Relaxed crystal structures

Na4SI2 (I4/mmm), relaxed in HSEsol:
{"group": "I4/mmm", "cell": {"a": 5.186, "c": 16.19}, "sites": [["Na", "4c", 0, 0.5, 0], ["Na", "4e", 0, 0, 0.1635], ["S", "2a", 0, 0, 0], ["I", "4e", 0, 0, 0.3515]]}

Cs2PbI2Cl2 (I4/mmm), relaxed in HSEsol:
{"group": "I4/mmm", "cell": {"a": 5.624, "c": 18.92}, "sites": [["Pb", "2a", 0, 0, 0], ["Cl", "4c", 0, 0.5, 0], ["I", "4e", 0, 0, 0.1678], ["Cs", "4e", 0, 0, 0.3695]]}

Cs2CaCl4 (I4/mmm), relaxed in HSEsol:
{"group": "I4/mmm", "cell": {"a": 5.332, "c": 17.054}, "sites": [["Ca", "2a", 0, 0, 0], ["Cl", "4c", 0, 0.5, 0], ["Cl", "4e", 0, 0, 0.1581], ["Cs", "4e", 0, 0, 0.357]]}

Cs2SrCl4 (I4/mmm), relaxed in HSEsol:
{"group": "I4/mmm", "cell": {"a": 5.577, "c": 17.198}, "sites": [["Sr", "2a", 0, 0, 0], ["Cl", "4c", 0, 0.5, 0], ["Cl", "4e", 0, 0, 0.1643], ["Cs", "4e", 0, 0, 0.3581]]}

Cs2CaBr4 (I4/mmm), relaxed in HSEsol:
{"group": "I4/mmm", "cell": {"a": 5.616, "c": 17.823}, "sites": [["Ca", "2a", 0, 0, 0], ["Br", "4c", 0, 0.5, 0], ["Br", "4e", 0, 0, 0.1599], ["Cs", "4e", 0, 0, 0.3584]]}

Cs2SrBr2Cl2 (I4/mmm), relaxed in HSEsol:
{"group": "I4/mmm", "cell": {"a": 5.573, "c": 18.058}, "sites": [["Sr", "2a", 0, 0, 0], ["Cl", "4c", 0, 0.5, 0], ["Br", "4e", 0, 0, 0.1655], ["Cs", "4e", 0, 0, 0.3608]]}
